Relaxed structures from a DFT study of these cases:
- a 2-atom Cu cluster on Si(100)-(2×1), with one H on each dimer atom
- a single Cu adatom on Si(100)-(2×1), with one H on each dimer atom
- a 3-atom Cu cluster on Si(100)-(2×1), with one H on each dimer atom
- a 4-atom Cu cluster on Si(100)-(2×1), with one H on each dimer atom
- a 5-atom Cu cluster on Si(100)-(2×1), with one H on each dimer atom
- a 6-atom Cu cluster on Si(100)-(2×1), with one H on each dimer atom

They can include metastable forms and reference structures, such as a clean host or a free molecule. Learned potentials proposed many of the starting structures, and made any amorphous part.

A slab (Cu3H24Si56, net moment 1 μB), relaxed in r2SCAN+rVV10 with the first 32 atoms held:
83
Lattice="10.8715 0 0 0 10.8715 0 0 0 28.8" pbc="T T F"
H 0.804 0.807 2.006
H 6.238 0.805 2
H 1.911 1.913 2.006
H 7.349 1.916 2
H 3.522 3.525 2.006
H 8.956 3.523 2
H 4.629 4.631 2.006
H 10.066 4.633 2
H 0.802 6.241 2
H 6.24 6.243 2.006
H 7.347 7.349 2.006
H 1.913 7.351 2
H 3.52 8.959 2
H 8.958 8.961 2.006
H 4.631 10.069 2
H 10.064 10.067 2.006
Si -0.001 0.001 2.928
Si 5.434 0.001 2.928
Si 2.716 2.719 2.928
Si 8.152 2.719 2.928
Si -0.001 5.437 2.928
Si 5.434 5.437 2.928
Si 2.716 8.155 2.928
Si 8.152 8.155 2.928
Si 4.076 1.36 4.287
Si 9.511 1.36 4.287
Si 1.358 4.078 4.287
Si 6.793 4.078 4.287
Si 4.076 6.796 4.287
Si 9.511 6.796 4.287
Si 1.358 9.514 4.287
Si 6.793 9.514 4.287
Si 8.134 0.023 5.639
Si 5.451 2.712 5.642
Si 10.852 2.737 5.649
Si 8.175 5.408 5.646
Si 2.698 5.456 5.65
Si 0.027 8.132 5.644
Si 5.415 8.171 5.634
Si 2.724 10.858 5.64
Si 1.36 1.366 6.946
Si 4.076 4.083 6.946
Si 6.794 6.795 6.919
Si 9.522 9.52 6.918
Si 4.064 9.506 7.039
Si 6.792 1.372 7.052
Si 9.513 4.07 7.086
Si 1.363 6.794 7.086
Si 8.179 8.137 8.219
Si 10.858 0.008 8.255
Si 2.739 2.708 8.274
Si 5.43 5.462 8.257
Si 5.416 0.004 8.391
Si 8.145 2.71 8.485
Si 0.009 5.424 8.477
Si 2.721 8.169 8.48
Si 6.85 9.472 9.627
Si 1.434 3.996 9.735
Si 6.739 4.178 9.722
Si 9.458 6.862 9.715
Si 1.282 9.594 9.728
Si 9.573 1.292 9.761
Si 4.039 1.367 9.757
Si 4.143 6.747 9.761
Si 4.924 3.292 10.899
Si 7.672 5.954 10.946
Si 5.99 7.66 10.906
Si 10.383 8.642 10.938
Si 8.67 10.317 10.911
Si 2.191 0.502 10.967
Si 0.502 2.214 10.963
Si 3.201 4.956 10.966
Cu 5.151 1.136 11.839
Cu 6.375 9.936 11.879
H 8.036 5.592 12.348
H 5.76 8.225 12.339
H 10.739 8.266 12.338
H 8.151 10.534 12.347
H 2.524 0.12 12.375
H 0.136 2.6 12.359
H 5.291 2.818 12.352
H 2.836 5.3 12.372
Cu 5.344 10.768 13.781

A slab (Cu3H24Si56), relaxed in PBEsol with the first 32 atoms held:
83
Lattice="10.8715 0 0 0 10.8715 0 0 0 28.8" pbc="T T F"
H 0.804 0.807 2.006
H 6.238 0.805 2
H 1.911 1.913 2.006
H 7.349 1.916 2
H 3.522 3.525 2.006
H 8.956 3.523 2
H 4.629 4.631 2.006
H 10.066 4.633 2
H 0.802 6.241 2
H 6.24 6.243 2.006
H 7.347 7.349 2.006
H 1.913 7.351 2
H 3.52 8.959 2
H 8.958 8.961 2.006
H 4.631 10.069 2
H 10.064 10.067 2.006
Si -0.001 0.001 2.928
Si 5.434 0.001 2.928
Si 2.716 2.719 2.928
Si 8.152 2.719 2.928
Si -0.001 5.437 2.928
Si 5.434 5.437 2.928
Si 2.716 8.155 2.928
Si 8.152 8.155 2.928
Si 4.076 1.36 4.287
Si 9.511 1.36 4.287
Si 1.358 4.078 4.287
Si 6.793 4.078 4.287
Si 4.076 6.796 4.287
Si 9.511 6.796 4.287
Si 1.358 9.514 4.287
Si 6.793 9.514 4.287
Si 8.13 0.024 5.641
Si 5.457 2.697 5.641
Si 10.856 2.729 5.622
Si 8.162 5.423 5.622
Si 2.703 5.457 5.636
Si 0.019 8.141 5.636
Si 5.41 8.177 5.641
Si 2.739 10.848 5.641
Si 1.357 1.358 6.92
Si 4.082 4.084 6.921
Si 6.791 6.795 6.92
Si 9.518 9.52 6.921
Si 9.498 4.065 7.009
Si 6.797 1.364 7.077
Si 1.385 6.823 7.056
Si 4.075 9.514 7.076
Si 10.868 0.007 8.23
Si 2.737 2.706 8.214
Si 5.441 5.435 8.23
Si 8.139 8.175 8.214
Si 10.858 5.425 8.339
Si 5.434 0.001 8.455
Si 8.174 2.74 8.454
Si 2.724 8.162 8.482
Si 9.595 1.319 9.708
Si 4.021 1.437 9.703
Si 1.469 4.038 9.688
Si 6.751 4.162 9.708
Si 4.192 6.755 9.714
Si 9.471 6.907 9.688
Si 6.87 9.459 9.703
Si 1.316 9.631 9.714
Cu 10.238 4.805 10.557
Si 3.365 4.899 10.849
Si 10.331 8.804 10.849
Si 2.227 0.546 10.908
Si 0.513 2.234 10.922
Si 5.002 3.187 10.909
Si 7.667 5.951 10.922
Si 5.98 7.665 10.908
Si 8.62 10.441 10.909
Cu 1.293 5.062 11.892
Cu 10.496 6.732 11.892
H 2.578 0.179 12.326
H 5.359 2.813 12.323
H 5.612 8.017 12.326
H 8.246 10.798 12.322
H 0.197 2.535 12.369
H 2.878 5.237 12.367
H 7.968 5.635 12.37
H 10.668 8.317 12.367

A slab (Cu3H24Si56, net moment 1 μB), relaxed in rev-vdW-DF2 with the first 32 atoms held:
83
Lattice="10.8715 0 0 0 10.8715 0 0 0 28.8" pbc="T T F"
H 0.804 0.807 2.006
H 6.238 0.805 2
H 1.911 1.913 2.006
H 7.349 1.916 2
H 3.522 3.525 2.006
H 8.956 3.523 2
H 4.629 4.631 2.006
H 10.066 4.633 2
H 0.802 6.241 2
H 6.24 6.243 2.006
H 7.347 7.349 2.006
H 1.913 7.351 2
H 3.52 8.959 2
H 8.958 8.961 2.006
H 4.631 10.069 2
H 10.064 10.067 2.006
Si -0.001 0.001 2.928
Si 5.434 0.001 2.928
Si 2.716 2.719 2.928
Si 8.152 2.719 2.928
Si -0.001 5.437 2.928
Si 5.434 5.437 2.928
Si 2.716 8.155 2.928
Si 8.152 8.155 2.928
Si 4.076 1.36 4.287
Si 9.511 1.36 4.287
Si 1.358 4.078 4.287
Si 6.793 4.078 4.287
Si 4.076 6.796 4.287
Si 9.511 6.796 4.287
Si 1.358 9.514 4.287
Si 6.793 9.514 4.287
Si 10.855 2.736 5.64
Si 8.169 5.421 5.64
Si 8.133 0.021 5.654
Si 5.455 2.7 5.654
Si 2.698 5.457 5.653
Si 0.018 8.136 5.653
Si 5.412 8.175 5.656
Si 2.737 10.85 5.656
Si 1.359 1.364 6.947
Si 4.077 4.082 6.948
Si 6.798 6.797 6.947
Si 9.516 9.515 6.948
Si 6.805 1.372 7.095
Si 9.514 4.08 7.051
Si 1.36 6.798 7.096
Si 4.068 9.506 7.101
Si 10.869 0.008 8.267
Si 2.732 2.712 8.273
Si 5.441 5.435 8.267
Si 8.145 8.17 8.273
Si 5.436 0.003 8.477
Si 8.185 2.751 8.486
Si 10.85 5.417 8.465
Si 2.706 8.144 8.516
Si 4.029 1.423 9.749
Si 6.856 9.467 9.749
Si 9.597 1.333 9.751
Si 1.464 4.021 9.797
Si 6.766 4.164 9.75
Si 4.18 6.746 9.763
Si 9.455 6.902 9.797
Si 1.308 9.618 9.763
Cu 10.221 4.788 10.757
Si 3.391 4.872 10.933
Si 10.306 8.829 10.933
Si 2.253 0.507 10.988
Si 0.515 2.199 11.013
Si 5.046 3.153 10.975
Si 7.633 5.953 11.013
Si 5.94 7.691 10.988
Si 8.587 10.484 10.976
Cu 1.338 5.118 12.055
Cu 10.552 6.776 12.055
H 2.63 0.109 12.389
H 5.421 2.771 12.38
H 5.543 8.068 12.389
H 8.205 10.86 12.38
H 0.171 2.47 12.455
H 2.98 5.208 12.454
H 7.903 5.609 12.455
H 10.644 8.418 12.454

A slab (Cu3H24Si56), relaxed in PBEsol with the first 32 atoms held:
83
Lattice="10.8715 0 0 0 10.8715 0 0 0 28.8" pbc="T T F"
H 0.804 0.807 2.006
H 6.238 0.805 2
H 1.911 1.913 2.006
H 7.349 1.916 2
H 3.522 3.525 2.006
H 8.956 3.523 2
H 4.629 4.631 2.006
H 10.066 4.633 2
H 0.802 6.241 2
H 6.24 6.243 2.006
H 7.347 7.349 2.006
H 1.913 7.351 2
H 3.52 8.959 2
H 8.958 8.961 2.006
H 4.631 10.069 2
H 10.064 10.067 2.006
Si -0.001 0.001 2.928
Si 5.434 0.001 2.928
Si 2.716 2.719 2.928
Si 8.152 2.719 2.928
Si -0.001 5.437 2.928
Si 5.434 5.437 2.928
Si 2.716 8.155 2.928
Si 8.152 8.155 2.928
Si 4.076 1.36 4.287
Si 9.511 1.36 4.287
Si 1.358 4.078 4.287
Si 6.793 4.078 4.287
Si 4.076 6.796 4.287
Si 9.511 6.796 4.287
Si 1.358 9.514 4.287
Si 6.793 9.514 4.287
Si 8.124 0.031 5.635
Si 5.449 2.7 5.639
Si 10.858 2.735 5.639
Si 8.186 5.409 5.636
Si 2.693 5.458 5.638
Si 0.018 8.134 5.626
Si 5.409 8.176 5.632
Si 2.739 10.852 5.638
Si 1.36 1.356 6.923
Si 4.063 4.073 6.922
Si 6.794 6.787 6.892
Si 9.521 9.524 6.894
Si 6.779 1.358 7.071
Si 9.522 4.067 7.074
Si 1.353 6.807 7.055
Si 4.069 9.507 7.068
Si 2.705 2.718 8.239
Si 5.449 5.423 8.194
Si 8.105 8.208 8.168
Si 0.013 10.854 8.209
Si 8.154 2.714 8.443
Si 10.868 5.467 8.44
Si 2.699 8.152 8.461
Si 5.418 10.865 8.457
Si 9.542 1.231 9.656
Si 3.987 1.413 9.701
Si 6.727 4.14 9.677
Si 4.176 6.736 9.655
Si 9.26 6.873 9.674
Si 6.835 9.433 9.705
Si 1.267 9.568 9.724
Si 1.438 4.045 9.765
Si 0.491 2.094 10.802
Si 3.384 4.891 10.842
Cu 0.244 6.2 10.755
Si 2.221 0.467 10.923
Si 5.002 3.158 10.881
Si 7.549 5.924 10.935
Si 5.906 7.651 10.908
Si 10.354 8.632 10.932
Si 8.646 10.326 10.876
Cu 0.235 4.109 11.879
H 2.571 0.126 12.346
H 10.862 2.541 12.307
H 5.368 2.817 12.3
H 7.997 5.561 12.325
H 5.479 8.041 12.298
H 8.302 10.715 12.29
Cu 1.835 5.716 12.355
H 10.635 8.434 12.399
H 3.382 5.31 12.456

A slab (Cu3H24Si56, net moment 1 μB), relaxed in rev-vdW-DF2 with the first 32 atoms held:
83
Lattice="10.8715 0 0 0 10.8715 0 0 0 28.8" pbc="T T F"
H 0.804 0.807 2.006
H 6.238 0.805 2
H 1.911 1.913 2.006
H 7.349 1.916 2
H 3.522 3.525 2.006
H 8.956 3.523 2
H 4.629 4.631 2.006
H 10.066 4.633 2
H 0.802 6.241 2
H 6.24 6.243 2.006
H 7.347 7.349 2.006
H 1.913 7.351 2
H 3.52 8.959 2
H 8.958 8.961 2.006
H 4.631 10.069 2
H 10.064 10.067 2.006
Si -0.001 0.001 2.928
Si 5.434 0.001 2.928
Si 2.716 2.719 2.928
Si 8.152 2.719 2.928
Si -0.001 5.437 2.928
Si 5.434 5.437 2.928
Si 2.716 8.155 2.928
Si 8.152 8.155 2.928
Si 4.076 1.36 4.287
Si 9.511 1.36 4.287
Si 1.358 4.078 4.287
Si 6.793 4.078 4.287
Si 4.076 6.796 4.287
Si 9.511 6.796 4.287
Si 1.358 9.514 4.287
Si 6.793 9.514 4.287
Si 2.695 5.457 5.648
Si 0.018 8.134 5.641
Si 5.409 8.173 5.649
Si 8.127 0.028 5.654
Si 5.452 2.699 5.655
Si 10.856 2.74 5.656
Si 8.184 5.414 5.654
Si 2.737 10.851 5.654
Si 1.359 1.359 6.95
Si 4.067 4.075 6.948
Si 6.793 6.79 6.931
Si 9.52 9.521 6.934
Si 6.785 1.36 7.101
Si 9.527 4.08 7.108
Si 1.349 6.797 7.073
Si 4.052 9.489 7.094
Si 8.117 8.194 8.24
Si 2.706 2.721 8.287
Si 5.441 5.429 8.256
Si 0.011 10.861 8.268
Si 8.162 2.727 8.49
Si 0.01 5.472 8.507
Si 2.678 8.129 8.514
Si 5.409 10.853 8.48
Si 9.55 1.258 9.729
Si 3.988 1.389 9.746
Si 6.726 4.137 9.744
Si 4.138 6.713 9.743
Si 9.273 6.871 9.783
Si 6.816 9.438 9.758
Si 1.253 9.549 9.791
Si 1.431 4.026 9.851
Cu 0.346 6.27 10.794
Si 0.501 2.108 10.936
Si 2.234 0.432 11.007
Si 5.019 3.111 10.962
Si 3.373 4.855 10.967
Si 7.532 5.933 11.031
Si 5.864 7.666 10.994
Si 10.323 8.673 11.04
Si 8.598 10.376 10.964
Cu 0.144 4.211 12.006
H 2.617 0.077 12.416
H 0.027 2.55 12.408
H 5.412 2.744 12.366
H 7.959 5.569 12.425
H 5.439 8.078 12.377
H 8.224 10.789 12.362
Cu 1.849 5.813 12.487
H 10.606 8.501 12.505
H 3.383 5.227 12.562

A slab (Cu4H24Si56), relaxed in r2SCAN+rVV10 with the first 32 atoms held:
84
Lattice="10.8715 0 0 0 10.8715 0 0 0 28.8" pbc="T T F"
H 0.804 0.807 2.006
H 6.238 0.805 2
H 1.911 1.913 2.006
H 7.349 1.916 2
H 3.522 3.525 2.006
H 8.956 3.523 2
H 4.629 4.631 2.006
H 10.066 4.633 2
H 0.802 6.241 2
H 6.24 6.243 2.006
H 7.347 7.349 2.006
H 1.913 7.351 2
H 3.52 8.959 2
H 8.958 8.961 2.006
H 4.631 10.069 2
H 10.064 10.067 2.006
Si -0.001 0.001 2.928
Si 5.434 0.001 2.928
Si 2.716 2.719 2.928
Si 8.152 2.719 2.928
Si -0.001 5.437 2.928
Si 5.434 5.437 2.928
Si 2.716 8.155 2.928
Si 8.152 8.155 2.928
Si 4.076 1.36 4.287
Si 9.511 1.36 4.287
Si 1.358 4.078 4.287
Si 6.793 4.078 4.287
Si 4.076 6.796 4.287
Si 9.511 6.796 4.287
Si 1.358 9.514 4.287
Si 6.793 9.514 4.287
Si 2.704 5.448 5.637
Si 0.01 8.142 5.637
Si 5.422 8.178 5.637
Si 2.74 10.86 5.636
Si 8.121 0.024 5.653
Si 5.457 2.688 5.653
Si 10.849 2.741 5.651
Si 8.174 5.416 5.651
Si 1.382 1.379 6.931
Si 4.082 4.073 6.931
Si 6.812 6.821 6.931
Si 9.506 9.52 6.931
Si 1.342 6.78 7.037
Si 4.093 9.531 7.044
Si 6.769 1.335 7.106
Si 9.494 4.06 7.09
Si 10.87 0.028 8.222
Si 5.462 5.436 8.222
Si 2.724 2.738 8.284
Si 8.171 8.163 8.284
Si 2.721 8.159 8.372
Si 8.124 2.691 8.498
Si 10.869 5.436 8.452
Si 5.407 10.845 8.534
Si 9.623 1.323 9.729
Si 1.407 4.038 9.721
Si 6.756 4.19 9.729
Si 4.179 6.749 9.693
Si 9.472 6.846 9.722
Si 1.312 9.617 9.693
Si 4.017 1.477 9.842
Si 6.91 9.455 9.842
Cu 3.351 8.787 10.562
Si 4.861 3.447 10.908
Si 3.131 5.075 10.936
Si 10.509 8.57 10.937
Si 8.88 10.299 10.908
Cu 4.954 10.393 10.92
Si 2.201 0.504 11.004
Si 0.497 2.275 10.965
Si 7.708 5.935 10.965
Si 5.936 7.64 11.004
Cu 5.321 1.531 12.051
Cu 6.964 10.759 12.05
H 0.04 2.69 12.327
H 2.772 5.479 12.327
H 8.123 5.479 12.327
H 0.04 8.21 12.327
H 2.385 0.214 12.454
H 5.181 3.123 12.452
H 5.647 7.823 12.454
H 8.556 10.619 12.452

A slab (Cu4H24Si56), relaxed in r2SCAN+rVV10 with the first 32 atoms held:
84
Lattice="10.8715 0 0 0 10.8715 0 0 0 28.8" pbc="T T F"
H 0.804 0.807 2.006
H 6.238 0.805 2
H 1.911 1.913 2.006
H 7.349 1.916 2
H 3.522 3.525 2.006
H 8.956 3.523 2
H 4.629 4.631 2.006
H 10.066 4.633 2
H 0.802 6.241 2
H 6.24 6.243 2.006
H 7.347 7.349 2.006
H 1.913 7.351 2
H 3.52 8.959 2
H 8.958 8.961 2.006
H 4.631 10.069 2
H 10.064 10.067 2.006
Si -0.001 0.001 2.928
Si 5.434 0.001 2.928
Si 2.716 2.719 2.928
Si 8.152 2.719 2.928
Si -0.001 5.437 2.928
Si 5.434 5.437 2.928
Si 2.716 8.155 2.928
Si 8.152 8.155 2.928
Si 4.076 1.36 4.287
Si 9.511 1.36 4.287
Si 1.358 4.078 4.287
Si 6.793 4.078 4.287
Si 4.076 6.796 4.287
Si 9.511 6.796 4.287
Si 1.358 9.514 4.287
Si 6.793 9.514 4.287
Si 8.135 0.013 5.638
Si 5.452 2.696 5.643
Si 10.85 2.734 5.638
Si 8.163 5.425 5.642
Si 5.415 8.185 5.645
Si 2.739 10.857 5.64
Si 2.699 5.452 5.65
Si 0.02 8.131 5.653
Si 1.363 1.363 6.923
Si 4.075 4.068 6.936
Si 6.795 6.813 6.932
Si 9.503 9.508 6.934
Si 6.79 1.342 7.051
Si 9.5 4.069 7.052
Si 1.359 6.787 7.084
Si 4.093 9.545 7.073
Si 5.443 5.437 8.234
Si 0.009 10.866 8.231
Si 2.717 2.704 8.267
Si 8.149 8.163 8.282
Si 8.14 2.691 8.446
Si 2.746 8.169 8.446
Si 5.457 0.018 8.505
Si 10.847 5.405 8.454
Si 1.392 3.998 9.713
Si 4.152 6.743 9.697
Si 9.43 6.809 9.713
Si 1.295 9.552 9.693
Si 9.627 1.278 9.779
Si 4.038 1.439 9.799
Si 6.718 4.14 9.77
Si 6.828 9.429 9.806
Cu 7.606 2.064 10.719
Si 2.172 0.486 10.921
Si 4.822 3.387 10.93
Si 3.1 5.044 10.912
Si 10.453 8.523 10.925
Si 8.826 10.277 10.946
Si 0.507 2.232 11
Si 7.66 5.905 10.975
Si 5.941 7.593 10.982
Cu 6.739 10.754 11.782
Cu 4.372 0.095 11.852
H 2.675 0.03 12.336
Cu 5.867 1.921 12.322
H 2.727 5.434 12.303
H 10.857 8.164 12.316
H 0.137 2.596 12.398
H 8.055 5.519 12.362
H 5.553 7.906 12.388
H 8.413 10.498 12.432
H 4.987 3.266 12.536

A slab (Cu4H24Si56), relaxed in r2SCAN+rVV10 with the first 32 atoms held:
84
Lattice="10.8715 0 0 0 10.8715 0 0 0 28.8" pbc="T T F"
H 0.804 0.807 2.006
H 6.238 0.805 2
H 1.911 1.913 2.006
H 7.349 1.916 2
H 3.522 3.525 2.006
H 8.956 3.523 2
H 4.629 4.631 2.006
H 10.066 4.633 2
H 0.802 6.241 2
H 6.24 6.243 2.006
H 7.347 7.349 2.006
H 1.913 7.351 2
H 3.52 8.959 2
H 8.958 8.961 2.006
H 4.631 10.069 2
H 10.064 10.067 2.006
Si -0.001 0.001 2.928
Si 5.434 0.001 2.928
Si 2.716 2.719 2.928
Si 8.152 2.719 2.928
Si -0.001 5.437 2.928
Si 5.434 5.437 2.928
Si 2.716 8.155 2.928
Si 8.152 8.155 2.928
Si 4.076 1.36 4.287
Si 9.511 1.36 4.287
Si 1.358 4.078 4.287
Si 6.793 4.078 4.287
Si 4.076 6.796 4.287
Si 9.511 6.796 4.287
Si 1.358 9.514 4.287
Si 6.793 9.514 4.287
Si 10.85 2.749 5.638
Si 2.713 5.436 5.646
Si 8.159 5.43 5.643
Si 0.03 8.128 5.641
Si 2.733 10.848 5.636
Si 8.122 0.025 5.65
Si 5.454 2.704 5.66
Si 5.42 8.171 5.65
Si 1.362 1.365 6.906
Si 9.513 9.511 6.912
Si 4.09 4.08 6.973
Si 1.375 6.78 7.049
Si 6.786 6.793 6.956
Si 6.786 1.365 7.098
Si 9.514 4.107 7.057
Si 4.063 9.506 7.062
Si 10.818 0.062 8.213
Si 2.731 2.671 8.262
Si 5.411 5.48 8.325
Si 8.175 8.158 8.254
Si 8.146 2.771 8.465
Si 0.029 5.441 8.49
Si 2.724 8.125 8.484
Si 5.403 10.855 8.482
Si 1.264 9.628 9.635
Si 9.56 1.359 9.708
Si 1.43 3.987 9.71
Si 6.73 4.16 9.749
Si 6.885 9.472 9.691
Si 4.016 1.399 9.781
Si 9.456 6.88 9.781
Si 4.111 6.789 9.884
Cu 0.941 7.126 10.022
Si 2.147 0.525 10.948
Si 3.23 4.832 10.926
Si 6.097 7.634 10.921
Si 8.591 10.488 10.923
Si 0.467 2.255 10.956
Si 4.993 3.17 10.994
Si 7.738 5.884 11.009
Si 10.315 8.802 10.974
Cu 2.363 6.745 11.844
Cu 1.89 9.074 11.868
Cu 4.126 8.272 11.961
H 0.088 2.643 12.348
H 8.187 10.861 12.313
H 5.382 2.78 12.383
H 2.836 5.213 12.417
H 8.109 5.519 12.407
H 5.739 8.115 12.398
H 10.803 8.675 12.419
H 2.366 10.796 12.365

A slab (Cu4H24Si56), relaxed in r2SCAN+rVV10 with the first 32 atoms held:
84
Lattice="10.8715 0 0 0 10.8715 0 0 0 28.8" pbc="T T F"
H 0.804 0.807 2.006
H 6.238 0.805 2
H 1.911 1.913 2.006
H 7.349 1.916 2
H 3.522 3.525 2.006
H 8.956 3.523 2
H 4.629 4.631 2.006
H 10.066 4.633 2
H 0.802 6.241 2
H 6.24 6.243 2.006
H 7.347 7.349 2.006
H 1.913 7.351 2
H 3.52 8.959 2
H 8.958 8.961 2.006
H 4.631 10.069 2
H 10.064 10.067 2.006
Si -0.001 0.001 2.928
Si 5.434 0.001 2.928
Si 2.716 2.719 2.928
Si 8.152 2.719 2.928
Si -0.001 5.437 2.928
Si 5.434 5.437 2.928
Si 2.716 8.155 2.928
Si 8.152 8.155 2.928
Si 4.076 1.36 4.287
Si 9.511 1.36 4.287
Si 1.358 4.078 4.287
Si 6.793 4.078 4.287
Si 4.076 6.796 4.287
Si 9.511 6.796 4.287
Si 1.358 9.514 4.287
Si 6.793 9.514 4.287
Si 8.138 0.025 5.644
Si 5.458 2.704 5.643
Si 10.851 2.733 5.642
Si 2.7 5.449 5.639
Si 8.167 5.416 5.641
Si 0.009 8.14 5.639
Si 5.415 8.174 5.654
Si 2.736 10.852 5.654
Si 1.346 1.354 6.941
Si 4.08 4.077 6.934
Si 6.79 6.784 6.94
Si 9.512 9.521 6.936
Si 9.494 4.059 7.049
Si 1.339 6.779 7.047
Si 6.823 1.391 7.064
Si 4.082 9.519 7.087
Si 2.716 2.716 8.244
Si 8.154 8.15 8.245
Si 10.86 0.004 8.283
Si 5.431 5.429 8.277
Si 5.476 0.04 8.448
Si 10.837 5.401 8.441
Si 2.689 8.129 8.432
Si 8.162 2.728 8.521
Si 4.048 1.437 9.708
Si 4.084 6.726 9.703
Si 1.286 9.524 9.703
Si 6.873 9.482 9.705
Si 1.43 3.992 9.778
Si 9.427 6.86 9.782
Si 9.592 1.279 9.875
Si 6.716 4.179 9.865
Cu 10.163 4.715 10.633
Si 2.383 0.322 10.923
Si 0.762 2.058 10.942
Cu 7.603 2.219 10.888
Si 7.487 6.203 10.943
Si 5.753 7.825 10.921
Si 4.865 3.244 11.003
Si 3.172 4.969 10.977
Si 10.406 8.6 10.98
Si 8.681 10.288 11.004
Cu 9.706 2.659 11.937
Cu 8.131 4.301 11.962
H 5.37 8.23 12.306
H 2.785 10.81 12.309
H 5.13 2.875 12.425
H 2.777 5.369 12.36
H 10.807 8.208 12.363
H 8.299 10.572 12.419
H 0.413 2.325 12.47
H 7.746 5.858 12.477

A slab (Cu4H24Si56), relaxed in r2SCAN+rVV10 with the first 32 atoms held:
84
Lattice="10.8715 0 0 0 10.8715 0 0 0 28.8" pbc="T T F"
H 0.804 0.807 2.006
H 6.238 0.805 2
H 1.911 1.913 2.006
H 7.349 1.916 2
H 3.522 3.525 2.006
H 8.956 3.523 2
H 4.629 4.631 2.006
H 10.066 4.633 2
H 0.802 6.241 2
H 6.24 6.243 2.006
H 7.347 7.349 2.006
H 1.913 7.351 2
H 3.52 8.959 2
H 8.958 8.961 2.006
H 4.631 10.069 2
H 10.064 10.067 2.006
Si -0.001 0.001 2.928
Si 5.434 0.001 2.928
Si 2.716 2.719 2.928
Si 8.152 2.719 2.928
Si -0.001 5.437 2.928
Si 5.434 5.437 2.928
Si 2.716 8.155 2.928
Si 8.152 8.155 2.928
Si 4.076 1.36 4.287
Si 9.511 1.36 4.287
Si 1.358 4.078 4.287
Si 6.793 4.078 4.287
Si 4.076 6.796 4.287
Si 9.511 6.796 4.287
Si 1.358 9.514 4.287
Si 6.793 9.514 4.287
Si 8.127 0.017 5.633
Si 5.45 2.694 5.634
Si 10.86 2.733 5.635
Si 8.166 5.427 5.636
Si 2.696 5.457 5.65
Si 0.018 8.134 5.65
Si 5.41 8.187 5.651
Si 2.749 10.848 5.651
Si 1.362 1.352 6.929
Si 4.059 4.05 6.931
Si 6.785 6.8 6.93
Si 9.483 9.498 6.931
Si 6.779 1.346 7.048
Si 9.528 4.095 7.038
Si 1.377 6.815 7.089
Si 4.104 9.543 7.112
Si 5.411 5.431 8.221
Si 10.864 10.849 8.221
Si 2.703 2.702 8.283
Si 8.135 8.141 8.283
Si 8.15 2.717 8.376
Si 0 5.438 8.446
Si 5.469 0.035 8.54
Si 2.747 8.185 8.494
Si 9.556 1.245 9.706
Si 1.393 4.022 9.716
Si 6.678 4.123 9.706
Si 4.115 6.682 9.726
Si 9.455 6.831 9.716
Si 1.244 9.553 9.726
Si 3.952 1.422 9.855
Si 6.856 9.391 9.855
Cu 7.508 2.075 10.536
Cu 5.908 0.476 10.895
Si 1.983 0.571 10.912
Si 0.359 2.299 10.938
Si 7.732 5.798 10.938
Si 6.005 7.421 10.912
Si 4.894 3.263 11.012
Si 3.14 4.954 10.971
Si 10.387 8.578 10.971
Si 8.697 10.332 11.012
Cu 3.911 0.122 12.044
Cu 5.556 9.35 12.044
H 10.831 2.667 12.328
H 2.713 5.43 12.323
H 8.101 5.397 12.328
H 10.863 8.151 12.323
H 2.314 0.244 12.451
H 5.215 3.062 12.455
H 5.677 7.752 12.451
H 8.495 10.652 12.454

A slab (Cu4H24Si56), relaxed in r2SCAN+rVV10 with the first 32 atoms held:
84
Lattice="10.8715 0 0 0 10.8715 0 0 0 28.8" pbc="T T F"
H 0.804 0.807 2.006
H 6.238 0.805 2
H 1.911 1.913 2.006
H 7.349 1.916 2
H 3.522 3.525 2.006
H 8.956 3.523 2
H 4.629 4.631 2.006
H 10.066 4.633 2
H 0.802 6.241 2
H 6.24 6.243 2.006
H 7.347 7.349 2.006
H 1.913 7.351 2
H 3.52 8.959 2
H 8.958 8.961 2.006
H 4.631 10.069 2
H 10.064 10.067 2.006
Si -0.001 0.001 2.928
Si 5.434 0.001 2.928
Si 2.716 2.719 2.928
Si 8.152 2.719 2.928
Si -0.001 5.437 2.928
Si 5.434 5.437 2.928
Si 2.716 8.155 2.928
Si 8.152 8.155 2.928
Si 4.076 1.36 4.287
Si 9.511 1.36 4.287
Si 1.358 4.078 4.287
Si 6.793 4.078 4.287
Si 4.076 6.796 4.287
Si 9.511 6.796 4.287
Si 1.358 9.514 4.287
Si 6.793 9.514 4.287
Si 8.137 0.025 5.639
Si 5.459 2.704 5.639
Si 10.847 2.736 5.642
Si 2.701 5.45 5.637
Si 8.169 5.414 5.642
Si 0.011 8.14 5.637
Si 5.416 8.173 5.653
Si 2.735 10.854 5.653
Si 1.342 1.356 6.94
Si 4.081 4.075 6.93
Si 6.789 6.78 6.94
Si 9.509 9.52 6.931
Si 1.343 6.781 7.046
Si 6.822 1.389 7.063
Si 9.494 4.061 7.06
Si 4.082 9.52 7.085
Si 2.714 2.718 8.235
Si 8.152 8.152 8.235
Si 10.851 0.003 8.281
Si 5.435 5.418 8.278
Si 5.473 0.039 8.445
Si 10.842 5.408 8.44
Si 2.691 8.129 8.43
Si 8.159 2.726 8.511
Si 4.042 1.442 9.7
Si 4.088 6.721 9.704
Si 1.283 9.526 9.704
Si 6.876 9.479 9.701
Si 1.439 3.993 9.775
Si 9.426 6.875 9.775
Si 9.615 1.277 9.886
Si 6.708 4.182 9.882
Cu 10.22 4.785 10.706
Si 2.384 0.326 10.917
Si 0.782 2.06 10.941
Cu 7.723 2.291 10.894
Si 7.494 6.215 10.94
Si 5.761 7.821 10.917
Si 4.848 3.241 11.003
Si 3.172 4.968 10.982
Si 10.402 8.608 10.982
Si 8.676 10.285 11.004
Cu 9.778 2.728 11.993
Cu 8.169 4.343 12
H 5.382 8.227 12.302
H 2.791 10.819 12.302
H 5.125 2.851 12.417
H 2.769 5.371 12.361
H 10.806 8.206 12.362
H 8.284 10.561 12.418
H 0.455 2.325 12.48
H 7.755 5.89 12.48
